Relaxed surfaces of V3Mn5Si16 (Fmmm)

Miller indices refer to the conventional cell with roughly a = 8.7 Å, b = 8.7 Å, c = 14.9 Å. A slab's termination, or an adsorbate's site, needn't be the most stable one. Unless it was free, the lattice is the bulk crystal's, which may come from another functional.

A (111) slab (10 Mn, 32 Si and 6 V atoms, net moment 4.1 μB), relaxed in r2SCAN with the first 16 atoms held:
48
Lattice="6.1441 0 0 -3.0715 8.0753 0 0 0 25.0117" pbc="T T F"
V 1.535 1.7 11.077
Mn 4.607 1.7 11.077
Mn -0.001 5.738 11.077
V 3.072 5.738 11.077
Si -1.527 4.038 12.05
Si 1.524 4.022 12.044
Si 3.072 8.046 12.026
Si -0.001 8.06 12.032
Si -0.001 2.246 12.962
Si 3.071 2.247 12.963
Si -1.527 6.261 12.964
Si 1.524 6.277 12.972
Mn 1.535 0.532 13.918
V 4.607 0.532 13.918
Mn -0.001 4.569 13.918
Mn 3.071 4.569 13.918
Si 3.07 4.593 7.318
Si 1.556 0.306 7.35
Si 4.598 0.344 7.355
Si 0.01 4.595 7.351
V 4.605 2.831 8.166
Mn 1.539 2.869 8.304
Mn 3.069 6.874 8.344
Mn 0.005 6.864 8.389
Si 0.01 1.158 9.126
Si 3.068 1.163 9.146
Si -1.542 5.192 9.157
Si 1.544 5.197 9.172
Si -0.012 3.408 10.101
Si 3.081 3.422 10.121
Si -1.535 7.458 10.101
Si 1.539 7.452 10.097
Si 1.544 2.856 14.905
Si 4.61 2.855 14.887
Si -0.01 6.9 14.894
Si 3.08 6.894 14.889
Si -0.006 1.079 15.823
Si 1.535 5.12 15.835
Si 3.085 1.086 15.888
Si -1.538 5.127 15.88
Mn -0.001 3.438 16.575
Mn 1.543 7.447 16.625
V 3.067 3.458 16.8
V -1.546 7.482 16.801
Si 1.471 1.803 17.672
Si 4.665 1.77 17.672
Si 0.029 5.763 17.655
Si 3.024 5.819 17.696

A (113) slab (15 Mn, 48 Si and 9 V atoms, net moment 17.4 μB), relaxed in r2SCAN with the first 24 atoms held:
72
Lattice="6.1441 0 0 -3.0704 11.8622 0 0 0 24.2972" pbc="T T F"
Si 1.527 9.046 11.148
Mn 1.536 1.157 11.188
V 4.608 1.157 11.188
Si 0 3.12 11.17
Si 3.072 3.121 11.171
Si 1.525 5.119 11.215
Si 4.618 5.131 11.228
Mn 0.001 7.089 11.188
V 3.073 7.089 11.188
Si -1.524 9.058 11.161
Si 0.001 11.057 11.206
Si 3.073 11.056 11.205
Si -0.001 0.734 13.105
Si 3.072 0.744 13.117
Si 4.619 2.75 13.135
Si 1.526 2.76 13.149
Mn 0 4.702 13.122
Mn 3.072 4.702 13.122
Si -1.526 6.644 13.095
Si 1.525 6.654 13.109
Si 0.001 8.67 13.139
Si 3.073 8.66 13.127
V -1.535 10.633 13.122
Mn 1.537 10.633 13.122
Si 4.616 1.937 7.198
Si 1.542 1.912 7.331
Si 3.167 3.92 7.276
Si -0.099 3.958 7.269
V 4.593 5.948 7.302
Si -0.002 7.916 7.26
Si 3.028 7.885 7.269
Si -1.466 9.884 7.278
Si 1.486 9.867 7.284
V 3.077 11.813 7.315
Mn 3.093 0.004 7.384
Mn 1.53 5.9 7.396
Si -0.02 1.562 9.227
V 1.528 3.534 9.219
Si -0.034 5.486 9.233
Si -1.542 7.528 9.217
Mn 3.079 9.468 9.237
Si -1.541 11.391 9.224
Si 1.551 11.394 9.248
Si 3.091 1.589 9.258
Mn 4.611 3.542 9.281
Si 3.103 5.49 9.251
Si 1.523 7.534 9.258
Mn -0.006 9.445 9.297
Mn 0 2.337 15.02
Si 1.505 4.281 15.036
Mn -1.529 8.244 15.035
Si 1.518 0.376 15.051
Si 4.62 0.388 15.074
V 3.066 2.325 15.113
Si 4.631 4.28 15.083
Si -0.035 6.307 15.068
Si 3.103 6.308 15.071
V 1.527 8.248 15.104
Si -0.022 10.204 15.05
Si 3.093 10.192 15.052
Mn 1.517 5.914 16.906
Mn -0.01 11.836 16.906
Mn 3.083 11.785 16.906
Si 3.037 3.965 16.975
V 4.607 5.869 16.991
Si 3.173 7.879 17.044
Si 1.524 9.915 16.966
Si 1.421 1.9 17.057
Si 4.728 1.887 17.055
Si -0.003 3.89 17.117
Si -0.104 7.868 17.056
Si -1.529 9.879 17.108
